Relaxed structures: P42/mnm MgF2(100) on Pm-3m TlCl(110)

3 cells of MgF2(100) on 2 of TlCl(110), with [01-1] along [1-10]; the film is strained by +2.4% and −4.4% in the plane and +1.8% along its normal. The learned potential PET-MAD placed the film on the substrate, for up to three pairs of terminations. DFT then relaxed up to 6 Å on each side of the interface, with the rest of the substrate held and the rest of the film rigid, and the same atoms of each slab alone.

The interface (14 Cl, 48 F, 24 Mg and 14 Tl atoms), relaxed in r2SCAN+rVV10:
100
Lattice="0 5.3686 0 -7.5924 0 0 0 0 50.4" pbc="T T F"
Tl -3.807 5.367 6.704
Tl -0.011 5.367 6.704
Cl -5.704 2.689 6.772
Cl -1.908 2.689 6.772
Cl -5.697 0 9.331
Cl -1.9 0 9.331
Tl -7.589 2.684 9.387
Tl -3.793 2.684 9.387
Tl -3.796 0 12.138
Tl 0 0 12.138
Cl -5.694 2.684 12.138
Cl -1.898 2.684 12.138
Cl -5.694 0 14.822
Cl -1.898 0 14.822
Tl -3.796 2.684 14.822
Tl 0 2.684 14.822
Tl -3.796 0 17.506
Tl 0 0 17.506
Cl -5.694 2.684 17.506
Cl -1.898 2.684 17.506
Cl -1.899 5.351 20.098
Tl -3.743 2.575 20.21
Tl -7.566 2.798 20.182
Cl -5.725 0.036 20.441
Cl -1.766 2.592 22.629
Tl -3.668 5.098 22.893
Tl -7.45 0.385 23.161
Cl -5.477 2.722 23.684
F -2.39 4.201 25.242
F -5.009 0.243 25.41
F -0.182 1.945 25.508
Mg -5.886 1.868 26.09
Mg -0.864 3.587 26.269
Mg -3.34 0.086 26.361
F -4.002 1.844 27.023
F -6.579 3.602 26.987
F -1.503 5.321 27.178
F -6.54 0.9 27.742
F -1.552 2.657 27.802
F -4.045 4.434 27.809
Mg -0.761 1.007 28.612
Mg -3.354 2.762 28.644
Mg -5.875 4.577 28.571
F -2.595 1.123 29.485
F -5.156 2.921 29.472
F -0.052 4.713 29.479
F -5.129 0.24 30.086
F -0.067 2.031 30.108
F -2.605 3.806 30.117
Mg -3.335 0.092 30.971
Mg -5.866 1.881 30.971
Mg -0.804 3.671 30.971
F -4.086 1.71 31.86
F -6.617 3.499 31.86
F -1.555 5.289 31.86
F -6.618 0.818 32.418
F -1.557 2.607 32.418
F -4.087 4.397 32.418
Mg -0.806 0.988 33.306
Mg -3.337 2.777 33.306
Mg -5.868 4.567 33.306
F -2.585 1.159 34.197
F -5.116 2.949 34.197
F -0.054 4.739 34.197
F -5.116 0.261 34.753
F -0.054 2.051 34.753
F -2.585 3.84 34.753
Mg -3.335 0.092 35.642
Mg -5.866 1.881 35.642
Mg -0.804 3.671 35.642
F -4.086 1.71 36.531
F -6.617 3.499 36.531
F -1.555 5.289 36.531
F -6.618 0.818 37.089
F -1.557 2.607 37.089
F -4.087 4.397 37.089
Mg -0.806 0.988 37.976
Mg -3.337 2.777 37.976
Mg -5.868 4.567 37.976
F -2.601 1.132 38.848
F -5.132 2.922 38.848
F -0.07 4.712 38.848
F -5.133 0.235 39.466
F -0.072 2.024 39.466
F -2.603 3.814 39.466
Mg -3.335 0.093 40.329
Mg -5.866 1.883 40.329
Mg -0.804 3.672 40.329
F -4.049 1.766 41.173
F -6.579 3.556 41.173
F -1.518 5.346 41.173
F -6.552 0.912 41.884
F -1.49 2.702 41.884
F -4.021 4.491 41.884
Mg -0.839 0.937 42.711
Mg -3.37 2.726 42.711
Mg -5.901 4.516 42.711
F -2.471 1.313 43.653
F -5.001 3.103 43.653
F -7.532 4.892 43.653

The strained slab of P42/mnm MgF2(100) alone (48 F and 24 Mg atoms), relaxed in r2SCAN+rVV10:
72
Lattice="0 5.3686 0 -7.5924 0 0 0 0 32" pbc="T T F"
F -4.996 0.406 6.837
F -7.527 2.196 6.837
F -2.466 3.984 6.838
Mg -3.358 0.038 7.761
Mg -5.888 1.828 7.761
Mg -0.827 3.618 7.761
F -1.477 0.015 8.589
F -4.007 1.805 8.589
F -6.538 3.594 8.59
F -6.567 0.869 9.299
F -1.505 2.659 9.299
F -4.036 4.448 9.299
Mg -0.789 0.988 10.137
Mg -3.32 2.777 10.137
Mg -5.851 4.567 10.137
F -2.587 1.129 11.007
F -5.118 2.919 11.007
F -0.056 4.708 11.007
F -5.117 0.236 11.624
F -0.056 2.026 11.624
F -2.587 3.815 11.624
Mg -3.323 0.089 12.497
Mg -5.854 1.879 12.497
Mg -0.793 3.668 12.497
F -4.074 1.707 13.386
F -6.605 3.497 13.386
F -1.544 5.286 13.386
F -6.607 0.815 13.944
F -1.545 2.605 13.944
F -4.076 4.394 13.944
Mg -0.794 0.985 14.832
Mg -3.325 2.774 14.832
Mg -5.856 4.564 14.832
F -2.573 1.157 15.723
F -5.104 2.946 15.723
F -0.043 4.736 15.723
F -5.104 0.258 16.279
F -0.043 2.048 16.279
F -2.574 3.837 16.279
Mg -3.323 0.089 17.168
Mg -5.854 1.879 17.168
Mg -0.793 3.668 17.168
F -4.074 1.707 18.057
F -6.605 3.497 18.057
F -1.544 5.286 18.057
F -6.607 0.815 18.614
F -1.545 2.605 18.614
F -4.076 4.394 18.614
Mg -0.794 0.985 19.503
Mg -3.325 2.774 19.503
Mg -5.856 4.564 19.503
F -2.59 1.13 20.374
F -5.12 2.919 20.374
F -0.059 4.709 20.374
F -5.122 0.232 20.992
F -0.06 2.022 20.992
F -2.591 3.811 20.992
Mg -3.323 0.09 21.855
Mg -5.854 1.88 21.855
Mg -0.792 3.67 21.855
F -4.037 1.764 22.699
F -6.568 3.553 22.699
F -1.506 5.343 22.699
F -6.54 0.909 23.41
F -1.479 2.699 23.41
F -4.01 4.488 23.41
Mg -0.828 0.934 24.237
Mg -3.359 2.723 24.237
Mg -5.889 4.513 24.237
F -2.459 1.31 25.179
F -4.99 3.1 25.179
F -7.52 4.889 25.179
